Relaxed crystal structures

Ba3Ni2O6 (R-3c), relaxed in r2SCAN+U:
{"group": "R-3c", "cell": {"a": 10.034, "c": 11.004}, "sites": [["Ba", "18e", 0.3631, 0, 0.25], ["Ni", "6a", 0, 0, 0.25], ["Ni", "6b", 0, 0, 0], ["O", "36f", 0.0215, 0.1589, 0.3912]]}

CsNiO2 (Cmce), relaxed in r2SCAN+U:
{"group": "Cmce", "cell": {"a": 5.621, "b": 15.175, "c": 32.929}, "sites": [["Cs", "8f", 0, 0.4707, 0.3307], ["Cs", "8f", 0, 0.2597, 0.4529], ["Cs", "8f", 0, 0.039, 0.579], ["Cs", "8f", 0, 0.8311, 0.7062], ["Ni", "8f", 0, 0.0572, 0.0313], ["Ni", "8f", 0, 0.1666, 0.096], ["Ni", "8f", 0, 0.2776, 0.1602], ["Ni", "8f", 0, 0.3838, 0.2257], ["O", "8f", 0, 0.0589, 0.9751], ["O", "8f", 0, 0.1733, 0.0394], ["O", "8f", 0, 0.0511, 0.0873], ["O", "8f", 0, 0.282, 0.1038], ["O", "8f", 0, 0.1617, 0.1521], ["O", "8f", 0, 0.3944, 0.1676], ["O", "8f", 0, 0.2637, 0.2159], ["O", "8e", 0.25, 0.4364, 0.25]]}

Ba4Ni3O9 (P321), relaxed in r2SCANh:
{"group": "P321", "cell": {"a": 9.953, "c": 7.877}, "sites": [["Ba", "6g", 0.0218, 0.6886, 0.2499], ["Ba", "3f", 0.332, 0, 0.5], ["Ba", "3e", 0.3566, 0, 0], ["Ni", "2d", "1/3", "2/3", 0.0937], ["Ni", "2d", "1/3", "2/3", 0.4135], ["Ni", "2d", "1/3", "2/3", 0.7429], ["Ni", "2c", 0, 0, 0.3409], ["Ni", "1a", 0, 0, 0], ["O", "6g", 0.8089, 0.4882, 0.0454], ["O", "6g", 0.155, 0.0119, 0.1995], ["O", "6g", 0.1845, 0.5266, 0.2551], ["O", "6g", 0.669, 0.1875, 0.4441], ["O", "3f", 0.8578, 0, 0.5]]}
